Relaxed structures: Pm-3m Ti3AlC(110) on R-3c Al2O3(0001)

4 cells of Ti3AlC(110) on 5 of Al2O3(0001), with [001] along [10-10]; the film is strained by +0.8% and −1.2% in the plane and +0.2% along its normal. The learned potential PET-MAD placed the film on the substrate, for up to three pairs of terminations. DFT then relaxed up to 6 Å on each side of the interface, with the rest of the substrate held and the rest of the film rigid, and the same atoms of each slab alone.

The interface (96 Al, 16 C, 120 O and 48 Ti atoms), relaxed in r2SCAN+rVV10:
280
Lattice="0 8.2256 0 -11.8726 -4.1128 0 0 0 40.96" pbc="T T F"
Al -7.123 -1.37 6.711
Al -9.498 2.742 6.711
Al -4.748 2.742 6.711
Al 0.001 2.742 6.711
Al -2.374 6.855 6.711
O -11.069 -2.845 6.903
O -8.802 -1.332 6.903
O -4.053 -1.332 6.903
O -10.998 0.062 6.903
O -6.249 0.062 6.903
O -1.5 0.062 6.903
O -8.694 1.268 6.903
O -3.945 1.268 6.903
O -11.176 2.781 6.903
O -6.427 2.781 6.903
O -1.678 2.781 6.903
O -8.623 4.175 6.903
O -3.874 4.175 6.903
O -6.32 5.381 6.903
O -1.571 5.381 6.903
Al -9.498 -2.743 7.786
Al -7.123 1.37 7.786
Al -2.374 1.37 7.786
Al -4.749 5.483 7.786
Al 0 5.483 7.786
Al -9.498 0 8.049
Al -4.749 0 8.049
Al 0 0 8.049
Al -7.123 4.112 8.049
Al -2.374 4.112 8.049
O -10.239 -1.463 9.049
O -5.489 -1.463 9.049
O -7.861 0.089 9.05
O -3.112 0.089 9.05
O -7.864 2.649 9.049
O -3.115 2.649 9.049
O -10.235 4.202 9.05
O -5.486 4.202 9.05
O -0.737 4.202 9.05
O -0.74 6.762 9.049
O -8.02 -2.742 9.051
O -10.395 1.371 9.051
O -5.646 1.371 9.051
O -0.896 1.371 9.051
O -3.271 5.484 9.051
Al -7.123 -1.372 9.925
Al -9.498 2.741 9.925
Al -4.749 2.741 9.925
Al 0 2.741 9.925
Al -2.374 6.854 9.925
Al -9.498 -2.742 10.382
Al -7.124 1.371 10.382
Al -2.375 1.371 10.382
Al -4.749 5.484 10.382
Al 0 5.484 10.382
O -11.145 -2.631 11.227
O -8.578 -1.371 11.227
O -11.145 -0.111 11.227
O -6.396 -0.111 11.227
O -1.647 -0.111 11.227
O -8.771 1.482 11.227
O -4.022 1.482 11.227
O -10.953 2.742 11.227
O -6.203 2.742 11.227
O -1.454 2.742 11.227
O -8.771 4.001 11.227
O -4.022 4.001 11.227
O -6.396 5.595 11.227
O -1.647 5.595 11.227
O -3.829 6.855 11.227
Al -9.498 0 12.065
Al -4.749 0 12.065
Al 0 0 12.065
Al -7.124 4.113 12.065
Al -2.374 4.113 12.065
Al -7.124 -1.371 12.548
Al -9.498 2.742 12.548
Al -4.749 2.742 12.548
Al 0 2.742 12.548
Al -2.374 6.855 12.548
O -10.225 -1.259 13.386
O -5.476 -1.259 13.386
O -8.044 0 13.386
O -3.295 0 13.386
O -10.225 1.26 13.386
O -5.476 1.26 13.386
O -0.727 1.259 13.386
O -7.851 2.853 13.386
O -3.102 2.853 13.386
O -10.418 4.113 13.386
O -5.669 4.113 13.386
O -0.92 4.113 13.386
O -7.851 5.372 13.386
O -3.102 5.372 13.386
O -0.727 6.966 13.386
Al -9.498 -2.742 14.224
Al -7.124 1.371 14.224
Al -2.374 1.371 14.224
Al -4.749 5.484 14.224
Al 0 5.484 14.224
Al -9.498 0 14.707
Al -4.749 0 14.707
Al 0 0 14.707
Al -7.124 4.113 14.707
Al -2.374 4.113 14.707
O -10.953 -2.742 15.545
O -8.771 -1.482 15.545
O -11.145 0.111 15.545
O -6.396 0.111 15.545
O -1.647 0.111 15.545
O -8.578 1.371 15.545
O -3.829 1.371 15.545
O -11.145 2.631 15.545
O -6.396 2.63 15.545
O -1.647 2.631 15.545
O -8.771 4.224 15.545
O -4.022 4.224 15.545
O -6.203 5.484 15.545
O -1.454 5.484 15.545
O -4.022 6.743 15.545
Al -7.124 -1.371 16.383
Al -9.498 2.742 16.383
Al -4.749 2.742 16.383
Al 0 2.742 16.383
Al -2.374 6.855 16.383
Al -9.498 -2.742 16.865
Al -7.124 1.371 16.865
Al -2.374 1.371 16.865
Al -4.749 5.484 16.865
Al 0 5.484 16.865
O -7.851 -2.631 17.703
O -10.418 -1.371 17.703
O -5.669 -1.371 17.703
O -7.851 -0.111 17.703
O -3.102 -0.111 17.703
O -10.225 1.482 17.703
O -5.476 1.482 17.703
O -0.727 1.482 17.703
O -8.044 2.742 17.703
O -3.295 2.742 17.703
O -10.225 4.001 17.703
O -5.476 4.001 17.703
O -0.727 4.001 17.703
O -3.102 5.595 17.703
O -0.92 6.855 17.703
Al -9.488 0.006 18.534
Al -4.76 0 18.538
Al -11.866 4.11 18.509
Al -7.123 4.117 18.546
Al -2.38 4.113 18.502
Al -11.863 -1.374 19.035
Al -7.126 -1.373 19.044
Al -9.476 2.74 19.04
Al -4.765 2.743 19.035
Al -2.384 6.852 19.029
O -11.136 -2.861 19.88
O -8.782 -1.278 19.874
O -4.019 -1.28 19.875
O -10.988 0.017 19.885
O -6.227 0.019 19.879
O -1.453 -0.004 19.867
O -8.782 1.241 19.87
O -4.007 1.271 19.88
O -11.124 2.828 19.894
O -6.391 2.836 19.87
O -1.639 2.819 19.888
O -8.615 4.15 19.863
O -3.838 4.117 19.877
O -6.39 5.372 19.88
O -1.62 5.377 19.86
Al -2.377 1.345 20.787
Al -11.871 1.372 20.812
Al -9.507 -2.72 20.856
Al -7.149 1.373 20.872
Al -4.763 5.488 20.87
Al -2.37 4.109 21.048
Al -9.527 -0.03 21.12
Al -4.758 -0.024 21.126
Al -11.851 4.104 21.073
Al -7.145 4.105 21.131
O -7.887 2.688 21.895
O -10.269 -1.429 22.005
O -5.499 -1.43 21.997
O -3.139 0.085 22.002
O -3.196 5.42 22.031
O -7.981 0.082 22.08
O -5.615 1.282 22.075
O -0.865 1.275 22.097
O -3.08 2.721 22.09
O -5.562 4.208 22.061
O -0.819 4.221 22.079
O -8.028 5.428 22.064
O -0.656 6.816 22.067
O -10.346 1.283 22.155
O -10.312 4.205 22.152
Al -7.138 -1.365 22.726
Al -9.406 2.74 22.754
Al -4.798 2.738 22.76
Al -2.387 6.857 22.808
Al -11.845 -1.37 22.871
Ti -2.509 1.267 23.707
Ti -0.05 0.11 23.82
Ti -2.545 4.263 23.769
Ti -0.057 5.409 23.767
Ti -9.035 -3.118 24.004
Ti -8.973 0.452 24.067
Ti -5.538 4.92 24.128
Ti -5.591 0.634 24.163
Ti -7.334 2.778 25.239
C -7.317 4.817 25.221
C -7.309 0.731 25.281
C -1.352 0.714 25.351
Al -10.164 2.759 25.39
Al -4.402 2.765 25.375
Ti -0.97 2.763 25.443
C -1.334 4.815 25.353
Ti -1.702 6.874 25.422
Ti -7.279 -1.345 25.492
Al -10.162 -1.339 25.631
Al -4.416 -1.335 25.598
Ti -11.736 -3.563 26.825
Ti -11.734 0.878 26.827
Ti -2.899 0.862 26.764
Ti -2.894 4.672 26.768
Ti -8.742 0.801 26.88
Ti -5.873 0.8 26.899
Ti -8.743 4.736 26.852
Ti -5.881 4.748 26.878
C -10.254 -3.402 28.312
Al -7.302 -1.346 28.303
Ti -4.319 -1.344 28.342
C -10.26 0.712 28.319
C -4.322 0.715 28.312
Al -7.296 2.775 28.323
Al -1.342 2.766 28.299
C -4.33 4.824 28.306
Al -1.392 6.881 28.301
Ti -10.289 -1.345 28.351
Ti -10.268 2.769 28.433
Ti -4.331 2.771 28.433
Ti -11.743 -3.399 29.794
Ti -11.743 0.713 29.794
Ti -8.774 0.712 29.791
Ti -5.807 0.713 29.794
Ti -2.838 0.712 29.791
Ti -8.774 4.825 29.791
Ti -5.807 4.826 29.794
Ti -2.838 4.825 29.791
Ti -7.291 -1.343 31.187
Ti -7.291 2.77 31.187
Ti -1.354 2.77 31.187
Ti -1.354 6.883 31.187
Al -10.26 -1.341 31.284
Al -4.324 -1.341 31.284
C -7.292 0.714 31.258
C -1.356 0.714 31.258
Al -10.26 2.772 31.284
Al -4.324 2.772 31.284
C -7.292 4.827 31.258
C -1.356 4.827 31.258
Ti -11.782 -3.4 32.792
Ti -11.782 0.712 32.792
Ti -8.738 0.711 32.793
Ti -5.845 0.712 32.792
Ti -2.802 0.711 32.793
Ti -8.738 4.823 32.793
Ti -5.845 4.825 32.792
Ti -2.802 4.823 32.793
Al -7.292 -1.343 33.985
Al -7.292 2.77 33.985
Al -1.356 2.77 33.985
Al -1.356 6.883 33.985
C -10.26 -3.395 34.119
C -10.26 0.718 34.119
C -4.324 0.718 34.119
C -4.324 4.83 34.119
Ti -10.26 -1.339 34.314
Ti -4.323 -1.339 34.314
Ti -10.26 2.774 34.314
Ti -4.323 2.774 34.314

The strained slab of Pm-3m Ti3AlC(110) alone (16 Al, 16 C and 48 Ti atoms), relaxed in r2SCAN+rVV10:
80
Lattice="0 8.2256 0 -11.8726 -4.1128 0 0 0 24" pbc="T T F"
Ti -2.695 1.086 6.719
Ti -0.019 1.067 6.728
Ti -2.704 4.449 6.728
Ti -0.027 4.455 6.72
Ti -8.918 0.681 6.965
Ti -5.677 0.764 6.967
Ti -8.913 4.839 6.962
Ti -5.683 4.77 6.965
Al -4.301 -1.349 8.142
C -7.298 0.708 8.123
C -7.298 4.819 8.13
Ti -1.366 6.877 8.12
C -1.364 0.697 8.189
Al -10.301 2.763 8.16
C -1.362 4.831 8.19
Al -10.268 -1.351 8.271
Al -4.322 2.766 8.291
Ti -7.191 -1.35 8.363
Ti -7.407 2.764 8.376
Ti -1.359 2.764 8.459
Ti -11.723 0.75 9.649
Ti -2.876 0.666 9.646
Ti -2.872 4.859 9.65
Ti -11.727 -3.445 9.651
Ti -8.748 0.663 9.719
Ti -5.851 0.74 9.721
Ti -5.848 4.789 9.72
Ti -8.751 4.861 9.718
Al -1.362 6.877 11.134
C -10.27 -3.403 11.168
Ti -10.291 -1.349 11.195
Al -7.289 -1.349 11.169
Ti -4.356 -1.348 11.182
C -10.269 0.703 11.166
C -4.329 0.71 11.166
Ti -10.238 2.763 11.184
Al -7.308 2.764 11.172
Ti -4.309 2.764 11.198
Al -1.363 2.764 11.194
C -4.328 4.819 11.168
Ti -11.75 -3.405 12.642
Ti -11.75 0.707 12.642
Ti -8.781 0.706 12.639
Ti -5.814 0.707 12.642
Ti -2.845 0.706 12.639
Ti -8.781 4.819 12.639
Ti -5.814 4.82 12.642
Ti -2.845 4.819 12.639
Ti -7.297 -1.349 14.035
Ti -7.297 2.764 14.035
Ti -1.361 2.764 14.035
Ti -1.361 6.877 14.035
Al -10.267 -1.346 14.132
Al -4.331 -1.347 14.132
C -7.299 0.708 14.106
C -1.363 0.708 14.106
Al -10.267 2.766 14.132
Al -4.331 2.766 14.132
C -7.299 4.821 14.106
C -1.363 4.821 14.106
Ti -11.788 -3.406 15.64
Ti -11.788 0.707 15.64
Ti -8.745 0.705 15.641
Ti -5.852 0.706 15.64
Ti -2.808 0.705 15.641
Ti -8.745 4.817 15.641
Ti -5.852 4.819 15.64
Ti -2.808 4.817 15.641
Al -7.299 -1.349 16.833
Al -7.299 2.764 16.833
Al -1.363 2.764 16.833
Al -1.363 6.877 16.833
C -10.267 -3.401 16.967
C -10.267 0.712 16.967
C -4.331 0.712 16.967
C -4.331 4.824 16.967
Ti -10.266 -1.345 17.162
Ti -4.33 -1.345 17.162
Ti -10.266 2.768 17.162
Ti -4.33 2.768 17.162

The interface (96 Al, 16 C, 120 O and 48 Ti atoms), relaxed in r2SCAN+rVV10:
280
Lattice="0 8.2256 0 -11.8726 -4.1128 0 0 0 43.2" pbc="T T F"
Al -7.123 -1.37 7.415
Al -9.498 2.742 7.415
Al -4.748 2.742 7.415
Al 0.001 2.742 7.415
Al -2.374 6.855 7.415
O -11.069 -2.845 7.607
O -8.802 -1.332 7.607
O -4.053 -1.332 7.607
O -10.998 0.062 7.607
O -6.249 0.062 7.607
O -1.5 0.062 7.607
O -8.694 1.268 7.607
O -3.945 1.268 7.607
O -11.176 2.781 7.607
O -6.427 2.781 7.607
O -1.678 2.781 7.607
O -8.623 4.175 7.607
O -3.874 4.175 7.607
O -6.32 5.381 7.607
O -1.571 5.381 7.607
Al -9.498 -2.743 8.49
Al -7.123 1.37 8.49
Al -2.374 1.37 8.49
Al -4.749 5.483 8.49
Al 0 5.483 8.49
Al -9.498 0 8.753
Al -4.749 0 8.753
Al 0 0 8.753
Al -7.123 4.112 8.753
Al -2.374 4.112 8.753
O -8.02 -2.742 9.755
O -10.239 -1.463 9.753
O -5.489 -1.463 9.753
O -7.861 0.089 9.754
O -3.112 0.089 9.754
O -10.395 1.371 9.755
O -5.646 1.371 9.755
O -0.896 1.371 9.755
O -7.864 2.649 9.753
O -3.115 2.649 9.753
O -10.235 4.202 9.754
O -5.486 4.202 9.754
O -0.737 4.202 9.754
O -3.271 5.484 9.755
O -0.74 6.762 9.753
Al -7.123 -1.372 10.629
Al -9.498 2.741 10.629
Al -4.749 2.741 10.629
Al 0 2.741 10.629
Al -2.374 6.854 10.629
Al -9.498 -2.742 11.086
Al -7.124 1.371 11.086
Al -2.375 1.371 11.086
Al -4.749 5.484 11.086
Al 0 5.484 11.086
O -11.145 -2.631 11.931
O -8.578 -1.371 11.931
O -11.145 -0.111 11.931
O -6.396 -0.111 11.931
O -1.647 -0.111 11.931
O -8.771 1.482 11.931
O -4.022 1.482 11.931
O -10.953 2.742 11.931
O -6.203 2.742 11.931
O -1.454 2.742 11.931
O -8.771 4.001 11.931
O -4.022 4.001 11.931
O -6.396 5.595 11.931
O -1.647 5.595 11.931
O -3.829 6.855 11.931
Al -9.498 0 12.769
Al -4.749 0 12.769
Al 0 0 12.769
Al -7.124 4.113 12.769
Al -2.374 4.113 12.769
Al -7.124 -1.371 13.252
Al -9.498 2.742 13.252
Al -4.749 2.742 13.252
Al 0 2.742 13.252
Al -2.374 6.855 13.252
O -10.225 -1.259 14.09
O -5.476 -1.259 14.09
O -8.044 0 14.09
O -3.295 0 14.09
O -10.225 1.26 14.09
O -5.476 1.26 14.09
O -0.727 1.259 14.09
O -7.851 2.853 14.09
O -3.102 2.853 14.09
O -10.418 4.113 14.09
O -5.669 4.113 14.09
O -0.92 4.113 14.09
O -7.851 5.372 14.09
O -3.102 5.372 14.09
O -0.727 6.966 14.09
Al -9.498 -2.742 14.928
Al -7.124 1.371 14.928
Al -2.374 1.371 14.928
Al -4.749 5.484 14.928
Al 0 5.484 14.928
Al -9.498 0 15.411
Al -4.749 0 15.411
Al 0 0 15.411
Al -7.124 4.113 15.411
Al -2.374 4.113 15.411
O -10.953 -2.742 16.249
O -8.771 -1.482 16.249
O -11.145 0.111 16.249
O -6.396 0.111 16.249
O -1.647 0.111 16.249
O -8.578 1.371 16.249
O -3.829 1.371 16.249
O -11.145 2.631 16.249
O -6.396 2.63 16.249
O -1.647 2.631 16.249
O -8.771 4.224 16.249
O -4.022 4.224 16.249
O -6.203 5.484 16.249
O -1.454 5.484 16.249
O -4.022 6.743 16.249
Al -7.124 -1.371 17.087
Al -9.498 2.742 17.087
Al -4.749 2.742 17.087
Al 0 2.742 17.087
Al -2.374 6.855 17.087
Al -9.498 -2.742 17.569
Al -7.124 1.371 17.569
Al -2.374 1.371 17.569
Al -4.749 5.484 17.569
Al 0 5.484 17.569
O -7.851 -2.631 18.407
O -10.418 -1.371 18.407
O -5.669 -1.371 18.407
O -7.851 -0.111 18.407
O -3.102 -0.111 18.407
O -10.225 1.482 18.407
O -5.476 1.482 18.407
O -0.727 1.482 18.407
O -8.044 2.742 18.407
O -3.295 2.742 18.407
O -10.225 4.001 18.407
O -5.476 4.001 18.407
O -0.727 4.001 18.407
O -3.102 5.595 18.407
O -0.92 6.855 18.407
Al -11.866 -4.106 19.221
Al -9.498 0.001 19.245
Al -4.755 0.003 19.194
Al -7.124 4.112 19.248
Al -2.372 4.105 19.255
Al -11.867 -1.374 19.744
Al -7.14 -1.367 19.735
Al -9.488 2.741 19.736
Al -4.747 2.734 19.735
Al -2.368 6.86 19.732
O -4.029 -1.29 20.544
O -11.128 -2.846 20.594
O -8.794 -1.278 20.566
O -10.972 0.006 20.596
O -6.214 0.008 20.566
O -1.485 0.013 20.603
O -8.763 1.269 20.575
O -3.992 1.257 20.555
O -11.162 2.833 20.562
O -6.379 2.836 20.602
O -1.614 2.84 20.628
O -8.596 4.124 20.575
O -3.825 4.122 20.556
O -6.375 5.386 20.565
O -1.64 5.388 20.606
Al -4.733 5.471 21.432
Al -0.004 5.495 21.51
Al -9.481 -2.739 21.576
Al -7.139 1.372 21.596
Al -2.387 1.375 21.626
Al -4.735 -0.015 21.712
Al -9.478 0.003 21.834
Al -0.022 8.193 21.777
Al -7.139 4.118 21.85
Al -2.367 4.131 21.885
O -7.909 0.081 22.693
O -5.559 1.281 22.733
O -10.369 1.355 22.71
O -7.824 2.707 22.726
O -3.078 2.71 22.705
O -10.326 4.178 22.736
O -5.505 4.236 22.704
O -7.984 5.457 22.694
O -3.291 5.469 22.749
O -10.174 -1.389 22.818
O -5.467 -1.384 22.782
O -3.242 0.07 22.76
O -0.796 1.253 22.821
O -0.747 4.256 22.798
O -0.722 6.815 22.811
Al -7.196 -1.36 23.342
Al -4.729 2.745 23.323
Al -0.015 2.742 23.315
Al -9.43 2.748 23.383
Al -2.412 6.883 23.515
Ti -4.798 5.359 24.332
Ti -4.886 0.211 24.427
Ti -11.42 1.122 24.49
Ti -11.354 -3.795 24.558
Ti -9.776 -1.365 25.17
C -9.759 0.672 25.675
C -9.721 4.832 25.712
Ti -3.721 2.755 25.803
C -3.617 4.808 25.841
C -3.623 0.694 25.869
Al -6.562 2.741 25.939
Al -6.529 -1.373 25.991
Al -0.582 2.753 25.976
Ti -9.724 2.746 26.131
Ti -3.405 6.863 26.119
Al -0.725 6.874 26.206
Ti -8.149 0.568 27.123
Ti -8.139 4.931 27.139
Ti -2.115 0.86 27.284
Ti -2.116 4.644 27.278
Ti -11.051 -3.307 27.407
Ti -11.057 0.587 27.39
Ti -5.141 0.693 27.387
Ti -5.135 4.806 27.374
Al -9.607 -1.36 28.827
Ti -6.655 -1.364 28.846
C -6.726 0.697 28.762
C -0.728 0.693 28.823
Al -9.649 2.749 28.849
Ti -6.729 2.749 28.797
Al -3.713 2.751 28.815
C -6.715 4.799 28.765
C -0.727 4.812 28.818
Ti -0.734 2.752 28.932
Al -3.697 6.863 28.851
Ti -0.728 6.865 28.864
Ti -11.157 -3.419 30.294
Ti -11.157 0.694 30.294
Ti -8.193 0.694 30.291
Ti -5.221 0.694 30.294
Ti -2.256 0.694 30.291
Ti -8.193 4.807 30.291
Ti -5.221 4.807 30.294
Ti -2.256 4.807 30.291
Ti -9.644 -1.362 31.707
Ti -9.644 2.751 31.707
Ti -3.708 2.751 31.707
Ti -3.708 6.864 31.707
Al -6.645 -1.36 31.773
C -9.667 0.695 31.76
C -3.731 0.695 31.76
Al -6.645 2.753 31.773
Al -0.708 2.753 31.773
C -9.667 4.808 31.76
C -3.731 4.808 31.76
Al -0.708 6.866 31.773
Ti -8.094 0.694 33.125
Ti -2.158 0.694 33.125
Ti -8.094 4.807 33.125
Ti -2.158 4.807 33.125
Ti -11.028 -3.417 33.369
Ti -11.028 0.696 33.369
Ti -5.092 0.695 33.369
Ti -5.092 4.808 33.369
Al -9.527 -1.361 34.521
Al -9.527 2.751 34.521
Al -3.591 2.752 34.521
Al -3.591 6.864 34.521
Ti -6.632 -1.361 34.673
Ti -6.632 2.752 34.673
Ti -0.696 2.752 34.673
Ti -0.696 6.865 34.673
C -6.673 0.695 34.811
C -0.737 0.695 34.811
C -6.673 4.808 34.811
C -0.737 4.808 34.811
Ti -8.337 0.693 35.828
Ti -2.401 0.693 35.828
Ti -8.337 4.805 35.828
Ti -2.401 4.806 35.828

The strained slab of Pm-3m Ti3AlC(110) alone (16 Al, 16 C and 48 Ti atoms), relaxed in r2SCAN+rVV10:
80
Lattice="0 8.2256 0 -11.8726 -4.1128 0 0 0 25.6" pbc="T T F"
Ti -11.258 -3.413 7.233
Ti -11.258 0.7 7.233
Ti -5.322 0.7 7.233
Ti -5.322 4.812 7.233
C -9.579 0.699 8.222
C -3.642 0.699 8.222
C -9.579 4.812 8.222
C -3.642 4.812 8.222
Ti -9.611 -1.357 8.402
Ti -9.61 2.755 8.401
Ti -3.674 2.755 8.402
Ti -3.674 6.868 8.401
Al -6.513 -1.358 8.564
Al -6.513 2.755 8.564
Al -0.577 2.755 8.564
Al -0.576 6.868 8.564
Ti -8.043 0.699 9.696
Ti -2.106 0.699 9.696
Ti -8.043 4.812 9.696
Ti -2.106 4.812 9.696
Ti -11.014 -3.415 9.936
Ti -11.014 0.698 9.936
Ti -5.077 0.698 9.936
Ti -5.077 4.811 9.936
Al -9.587 -1.358 11.298
C -6.672 0.699 11.316
C -0.736 0.699 11.316
Al -9.587 2.755 11.298
Al -3.651 2.755 11.299
C -6.672 4.812 11.316
C -0.736 4.812 11.316
Al -3.651 6.868 11.298
Ti -6.656 -1.357 11.398
Ti -6.656 2.755 11.398
Ti -0.72 2.756 11.398
Ti -0.72 6.868 11.398
Ti -11.136 -3.415 12.8
Ti -11.136 0.698 12.8
Ti -8.172 0.698 12.796
Ti -5.2 0.698 12.8
Ti -2.235 0.698 12.796
Ti -8.172 4.811 12.796
Ti -5.2 4.811 12.8
Ti -2.235 4.811 12.796
Ti -9.623 -1.358 14.213
Ti -9.623 2.755 14.213
Ti -3.687 2.755 14.213
Ti -3.687 6.867 14.213
Al -6.623 -1.356 14.279
C -9.646 0.699 14.266
C -3.71 0.699 14.266
Al -6.623 2.757 14.279
Al -0.687 2.757 14.279
C -9.646 4.811 14.266
C -3.71 4.811 14.266
Al -0.687 6.87 14.279
Ti -8.073 0.698 15.631
Ti -2.136 0.698 15.631
Ti -8.073 4.811 15.631
Ti -2.136 4.811 15.631
Ti -11.007 -3.414 15.875
Ti -11.007 0.699 15.875
Ti -5.07 0.699 15.875
Ti -5.07 4.812 15.875
Al -9.506 -1.358 17.027
Al -9.506 2.755 17.027
Al -3.569 2.755 17.027
Al -3.569 6.868 17.027
Ti -6.611 -1.357 17.179
Ti -6.611 2.756 17.179
Ti -0.675 2.756 17.179
Ti -0.675 6.868 17.179
C -6.652 0.698 17.317
C -0.715 0.698 17.317
C -6.652 4.811 17.317
C -0.715 4.811 17.317
Ti -8.316 0.696 18.334
Ti -2.38 0.696 18.334
Ti -8.316 4.809 18.334
Ti -2.38 4.809 18.334
